Relaxed surfaces of Ni4GeSi (Pnma)

Miller indices refer to the conventional cell with roughly a = 6.2 Å, b = 3.0 Å, c = 14.7 Å. A slab's termination, or an adsorbate's site, needn't be the most stable one. Unless it was free, the lattice is the bulk crystal's, which may come from another functional.

A (013) slab (16 Ge, 64 Ni and 16 Si atoms), relaxed in r2SCAN:
96
Lattice="6.0973 0 0 0 17.0681 0 0 0 24.2722" pbc="T T F"
Ni 3.418 7.564 7.297
Ni 5.728 16.098 7.297
Ni 2.598 5.266 7.518
Ni 0.451 13.8 7.518
Ge 1.467 3.171 7.695
Ge 1.581 11.705 7.695
Si 4.563 0.888 7.849
Ni 3.707 2.926 7.806
Si 4.583 9.422 7.849
Ni 5.439 11.46 7.806
Ni 2.255 0.875 8.138
Ni 0.794 9.409 8.138
Si 1.486 7.231 8.303
Si 1.562 15.765 8.303
Ge 4.638 4.953 8.496
Ge 4.508 13.487 8.496
Ni 5.373 7.326 8.65
Ni 3.773 15.86 8.65
Ni 0.726 5.139 8.999
Ni 2.322 13.673 8.999
Ni 5.764 2.757 9.083
Ni 3.382 11.291 9.083
Ni 0.056 0.269 9.358
Ni 2.992 8.803 9.358
Ni 3.156 6.379 9.641
Ni 5.99 14.913 9.641
Ni 2.73 3.877 9.886
Ni 0.319 12.411 9.886
Ni 3.825 1.426 10.005
Ni 5.321 9.96 10.005
Ge 1.542 1.748 10.307
Ge 1.506 10.282 10.307
Ni 0.842 7.87 10.618
Ni 2.207 16.404 10.618
Si 4.608 7.937 10.691
Si 4.538 16.471 10.691
Si 1.515 5.675 11.02
Si 1.533 14.209 11.02
Ni 5.292 5.734 11.05
Ni 3.854 14.268 11.05
Ge 4.595 3.222 11.275
Ge 4.551 11.756 11.275
Ni 0.738 3.611 11.461
Ni 2.31 12.145 11.461
Ni 5.733 1.11 11.808
Ni 3.413 9.644 11.808
Ni 3.009 7.083 11.995
Ni 0.04 15.617 11.995
Ni 3.089 4.625 12.277
Ni 6.057 13.159 12.277
Ni 2.684 2.064 12.464
Ni 0.364 10.598 12.464
Ni 5.359 8.096 12.811
Ni 3.787 16.63 12.811
Ge 1.502 8.486 12.997
Ge 1.547 17.02 12.997
Ni 0.805 5.973 13.222
Ni 2.243 14.507 13.222
Si 4.582 6.032 13.252
Si 4.564 14.567 13.252
Si 1.489 3.77 13.581
Si 1.56 12.304 13.581
Ni 5.256 3.837 13.654
Ni 3.89 12.371 13.654
Ge 4.591 1.425 13.965
Ge 4.555 9.959 13.965
Ni 0.777 1.748 14.267
Ni 2.272 10.282 14.267
Ni 3.367 7.83 14.386
Ni 5.779 16.364 14.386
Ni 2.941 5.329 14.631
Ni 0.107 13.863 14.631
Ni 3.105 2.904 14.914
Ni 6.041 11.438 14.914
Ni 2.715 0.416 15.189
Ni 0.333 8.95 15.189
Ni 5.371 6.568 15.273
Ni 3.775 15.102 15.273
Ni 0.724 4.381 15.622
Ni 2.324 12.915 15.622
Ge 1.46 6.755 15.776
Ge 1.589 15.289 15.776
Si 4.611 4.476 15.97
Si 4.535 13.01 15.97
Ni 5.303 2.298 16.134
Ni 3.843 10.832 16.134
Si 1.515 2.285 16.423
Si 1.534 10.819 16.423
Ni 0.658 0.247 16.467
Ni 2.39 8.781 16.467
Ge 4.516 0.002 16.577
Ge 4.63 8.536 16.577
Ni 3.5 6.441 16.755
Ni 5.646 14.975 16.755
Ni 2.679 4.143 16.975
Ni 0.369 12.677 16.975
